Relaxed surfaces of GdPdSb2 (P4/nmm)

Miller indices refer to the conventional cell with roughly a = 4.5 Å, c = 9.6 Å. A slab's termination, or an adsorbate's site, needn't be the most stable one. Unless it was free, the lattice is the bulk crystal's, which may come from another functional.

A (110) slab (6 Gd, 6 Pd and 12 Sb atoms, net moment 27.8 μB), relaxed in RPBE:
24
Lattice="6.3665 0 0 0 9.7818 0 0 0 24.9698" pbc="T T F"
Sb 3.183 1.74 7.712
Gd 0 2.444 8.067
Pd 1.708 0.208 9.444
Pd 4.658 0.208 9.444
Sb 1.62 4.99 9.365
Sb 4.747 4.99 9.365
Sb 3.183 8.135 10.742
Gd 0 7.485 10.821
Sb 0 1.544 11.035
Gd 3.183 2.472 10.958
Pd 1.721 0.002 12.481
Pd 4.646 0.002 12.481
Sb 1.53 4.892 12.481
Sb 4.837 4.892 12.481
Sb 0 8.242 13.929
Gd 3.183 7.314 14.003
Gd 0 2.298 14.143
Sb 3.183 1.651 14.219
Pd 1.71 9.578 15.518
Pd 4.657 9.578 15.518
Sb 1.619 4.797 15.597
Sb 4.747 4.797 15.597
Gd 0 7.343 16.895
Sb 3.183 8.041 17.248

A (110) slab with C added as an adsorbate (1 C, 6 Gd, 6 Pd and 12 Sb atoms, net moment 27.8 μB), relaxed in RPBE with the first 14 atoms held:
25
Lattice="6.3665 0 0 0 9.7818 0 0 0 24.9698" pbc="T T F"
Sb 3.183 1.74 6.462
Gd 0 2.444 6.817
Sb 1.62 4.99 8.115
Sb 4.747 4.99 8.115
Pd 1.708 0.208 8.194
Pd 4.658 0.208 8.194
Sb 3.183 8.135 9.492
Gd 0 7.485 9.571
Gd 3.183 2.472 9.708
Sb 0 1.544 9.785
Pd 1.721 0.002 11.231
Pd 4.646 0.002 11.231
Sb 1.53 4.892 11.231
Sb 4.837 4.892 11.231
Sb 0 8.142 12.615
Gd 3.183 7.321 12.729
Sb 3.183 1.756 12.904
Gd 0 2.308 12.977
Sb 1.676 4.839 14.341
Sb 4.691 4.839 14.341
Pd 1.827 9.721 14.319
Pd 4.54 9.721 14.319
C 0 0.175 14.735
Gd 0 7.463 15.57
Sb 3.183 7.977 15.94

A (110) slab with CH3 added as an adsorbate (1 C, 6 Gd, 3 H, 6 Pd and 12 Sb atoms, net moment 27.8 μB), relaxed in RPBE with the first 14 atoms held:
28
Lattice="6.3665 0 0 0 9.7818 0 0 0 24.9698" pbc="T T F"
Sb 3.183 1.74 6.462
Gd 0 2.444 6.817
Sb 1.62 4.99 8.115
Sb 4.747 4.99 8.115
Pd 1.708 0.208 8.194
Pd 4.658 0.208 8.194
Sb 3.183 8.135 9.492
Gd 0 7.485 9.571
Gd 3.183 2.472 9.708
Sb 0 1.544 9.785
Pd 1.721 0.002 11.231
Pd 4.646 0.002 11.231
Sb 1.53 4.892 11.231
Sb 4.837 4.892 11.231
Gd 3.183 7.326 12.733
Sb 0 8.25 12.69
Gd 0 2.343 12.876
Sb 3.183 1.63 12.966
Sb 1.518 4.856 14.33
Sb 4.849 4.856 14.33
Pd 1.749 9.501 14.281
Pd 4.618 9.501 14.281
Gd 0 7.375 15.688
Sb 3.183 8.409 16.377
H 2.301 0.905 17.744
H 4.09 0.879 17.771
C 3.184 0.275 17.89
H 3.163 9.604 18.89

A (110) slab with CH3 added as an adsorbate (1 C, 6 Gd, 3 H, 6 Pd and 12 Sb atoms, net moment 28 μB), relaxed in RPBE with the first 14 atoms held:
28
Lattice="6.3665 0 0 0 9.7818 0 0 0 24.9698" pbc="T T F"
Sb 3.183 1.74 6.462
Gd 0 2.444 6.817
Sb 1.62 4.99 8.115
Sb 4.747 4.99 8.115
Pd 1.708 0.208 8.194
Pd 4.658 0.208 8.194
Sb 3.183 8.135 9.492
Gd 0 7.485 9.571
Gd 3.183 2.472 9.708
Sb 0 1.544 9.785
Pd 1.721 0.002 11.231
Pd 4.646 0.002 11.231
Sb 1.53 4.892 11.231
Sb 4.837 4.892 11.231
Sb 0 8.265 12.741
Gd 3.183 7.331 12.754
Gd 0 2.301 12.882
Sb 3.183 1.632 12.98
Sb 1.698 4.749 14.315
Sb 4.668 4.749 14.315
Pd 1.698 9.612 14.281
Pd 4.669 9.613 14.28
Gd 0.001 7.179 15.918
Sb 3.184 8.141 15.964
C 0.006 6.823 18.261
H 0.889 6.242 18.581
H 5.472 6.274 18.592
H 0.027 7.779 18.816

A (110) slab (6 Gd, 6 Pd and 12 Sb atoms, net moment 27.8 μB), relaxed in RPBE with the first 14 atoms held:
24
Lattice="6.3665 0 0 0 9.7818 0 0 0 24.9698" pbc="T T F"
Sb 3.183 1.74 6.462
Gd 0 2.444 6.817
Sb 1.62 4.99 8.115
Sb 4.747 4.99 8.115
Pd 1.708 0.208 8.194
Pd 4.658 0.208 8.194
Sb 3.183 8.135 9.492
Gd 0 7.485 9.571
Gd 3.183 2.472 9.708
Sb 0 1.544 9.785
Pd 1.721 0.002 11.231
Pd 4.646 0.002 11.231
Sb 1.53 4.892 11.231
Sb 4.837 4.892 11.231
Sb 0 8.234 12.681
Gd 3.183 7.312 12.768
Gd 0 2.3 12.883
Sb 3.183 1.662 12.964
Sb 1.527 4.814 14.324
Sb 4.839 4.814 14.324
Pd 1.705 9.596 14.258
Pd 4.661 9.596 14.258
Gd 0 7.374 15.657
Sb 3.183 8.083 16.005
